Relaxed structures: Fm-3m NaI(100) on Fm-3m PbS(100)

4 cells of NaI(100) on 5 of PbS(100), with [01-1] along [01-3]; the film is strained by +4.2% and +4.2% in the plane and −1.6% along its normal. The learned potential PET-MAD placed the film on the substrate, for up to three pairs of terminations. DFT then relaxed up to 6 Å on each side of the interface, with the rest of the substrate held and the rest of the film rigid, and the same atoms of each slab alone.

The interface (24 I, 24 Na, 40 Pb and 40 S atoms), relaxed in r2SCAN+rVV10:
128
Lattice="4.2033 8.4066 0 -8.4066 4.2033 0 0 0 53.76" pbc="T T F"
Pb -2.097 2.104 6.917
Pb -6.3 6.307 6.917
Pb -2.097 6.307 6.917
Pb 2.106 6.307 6.917
Pb -2.097 10.511 6.917
S -8.4 4.211 6.963
S -4.197 4.211 6.963
S 0.006 4.211 6.963
S -4.197 8.414 6.963
S 0.006 8.414 6.963
S -2.096 2.099 9.694
Pb -4.201 4.201 9.738
Pb 0.003 4.201 9.738
S -6.3 6.302 9.694
S -2.096 6.302 9.694
S 2.107 6.302 9.694
Pb -4.201 8.404 9.738
Pb 0.003 8.404 9.738
S -2.096 10.505 9.694
Pb -4.201 12.607 9.738
S 0 0 12.847
Pb -2.102 2.102 12.847
S -4.203 4.203 12.847
S 0 4.203 12.847
Pb -6.305 6.305 12.847
Pb -2.102 6.305 12.847
Pb 2.102 6.305 12.847
S -4.203 8.407 12.847
S 0 8.407 12.847
Pb -2.102 10.508 12.847
Pb 0 0 15.819
S -2.102 2.102 15.819
Pb -4.203 4.203 15.819
Pb 0 4.203 15.819
S -6.305 6.305 15.819
S -2.102 6.305 15.819
S 2.102 6.305 15.819
Pb -4.203 8.407 15.819
Pb 0 8.407 15.819
S -2.102 10.508 15.819
S 0 0 18.792
Pb -2.102 2.102 18.792
S -4.203 4.203 18.792
S 0 4.203 18.792
Pb -6.305 6.305 18.792
Pb -2.102 6.305 18.792
Pb 2.102 6.305 18.792
S -4.203 8.407 18.792
S 0 8.407 18.792
Pb -2.102 10.508 18.792
Pb 0 0 21.764
S -2.102 2.102 21.764
Pb -4.203 4.203 21.764
Pb 0 4.203 21.764
S -6.305 6.305 21.764
S -2.102 6.305 21.764
S 2.102 6.305 21.764
Pb -4.203 8.407 21.764
Pb 0 8.407 21.764
S -2.102 10.508 21.764
Pb -2.11 2.105 24.849
S -4.177 4.211 24.849
Pb -6.307 6.286 24.837
Pb -2.075 6.3 24.845
Pb 2.079 6.301 24.828
Pb -2.102 10.538 24.835
S -0.004 4.173 24.851
S -4.192 8.405 24.92
S -0.004 8.432 24.88
S 4.172 8.412 24.88
S -6.283 6.291 27.627
S 2.082 6.281 27.597
S -2.115 10.546 27.62
Pb 0.057 4.134 27.672
Pb -4.179 4.267 27.671
S -2.067 6.317 27.663
Pb -4.183 8.412 27.654
Pb -0.062 8.447 27.683
Pb 4.117 8.352 27.682
S -2.114 2.102 27.803
Na -2.333 2.036 30.813
I 0.7 3.251 31.109
I -3.622 5.163 31.117
Na -0.509 6.206 31.123
I 2.982 7.359 31.121
I -1.34 9.255 31.126
Na -6.568 3.977 31.16
Na -4.592 8.379 31.253
I -2.419 2.059 34.205
Na 2.837 7.349 34.247
Na 0.695 3.107 34.252
I -6.617 4.159 34.286
Na -3.475 5.169 34.265
I -0.318 6.251 34.275
I -4.516 8.355 34.309
Na -1.329 9.392 34.259
Na -2.417 2.053 37.419
I 0.735 3.104 37.419
Na -6.621 4.155 37.419
I -3.468 5.206 37.419
Na -0.316 6.256 37.419
I 2.837 7.307 37.419
Na -4.519 8.358 37.419
I -1.366 9.409 37.419
I -2.417 2.053 40.559
Na 0.735 3.104 40.559
I -6.621 4.155 40.559
Na -3.468 5.206 40.559
I -0.316 6.256 40.559
Na 2.837 7.307 40.559
I -4.519 8.358 40.559
Na -1.366 9.409 40.559
Na -2.402 2.063 43.728
I 0.735 3.107 43.671
Na -6.605 4.165 43.728
I -3.468 5.209 43.671
Na -0.3 6.267 43.728
I 2.837 7.31 43.671
Na -4.504 8.368 43.728
I -1.367 9.412 43.671
Na 0.74 3.108 46.734
Na -3.463 5.21 46.734
Na 2.842 7.311 46.734
Na -1.362 9.413 46.734
I -2.414 2.055 46.885
I -6.618 4.156 46.885
I -0.313 6.258 46.885
I -4.516 8.36 46.885

The strained slab of Fm-3m NaI(100) alone (24 I and 24 Na atoms), relaxed in r2SCAN+rVV10:
48
Lattice="4.2033 8.4066 0 -8.4066 4.2033 0 0 0 28.8" pbc="T T F"
I 0.741 3.111 6.504
I -3.463 5.212 6.504
I 2.842 7.314 6.504
I -1.361 9.416 6.504
Na -2.411 2.059 6.656
Na -6.614 4.161 6.656
Na -0.309 6.263 6.656
Na -4.513 8.364 6.656
I -2.413 2.062 9.719
Na 0.74 3.111 9.663
I -6.616 4.164 9.719
Na -3.464 5.212 9.663
I -0.312 6.266 9.719
Na 2.841 7.314 9.663
I -4.515 8.367 9.719
Na -1.362 9.416 9.663
Na -2.414 2.058 12.831
I 0.738 3.109 12.831
Na -6.617 4.16 12.831
I -3.465 5.21 12.831
Na -0.313 6.261 12.831
I 2.84 7.312 12.831
Na -4.516 8.363 12.831
I -1.363 9.414 12.831
I -2.414 2.058 15.97
Na 0.738 3.109 15.97
I -6.617 4.16 15.97
Na -3.465 5.21 15.97
I -0.313 6.261 15.97
Na 2.84 7.312 15.97
I -4.516 8.363 15.97
Na -1.363 9.414 15.97
Na -2.399 2.068 19.139
I 0.738 3.112 19.082
Na -6.602 4.17 19.139
I -3.465 5.214 19.082
Na -0.297 6.272 19.139
I 2.84 7.315 19.082
Na -4.501 8.373 19.139
I -1.363 9.417 19.082
Na 0.743 3.113 22.145
Na -3.46 5.215 22.145
Na 2.845 7.316 22.145
Na -1.358 9.418 22.145
I -2.411 2.059 22.296
I -6.615 4.161 22.296
I -0.31 6.263 22.296
I -4.513 8.364 22.296
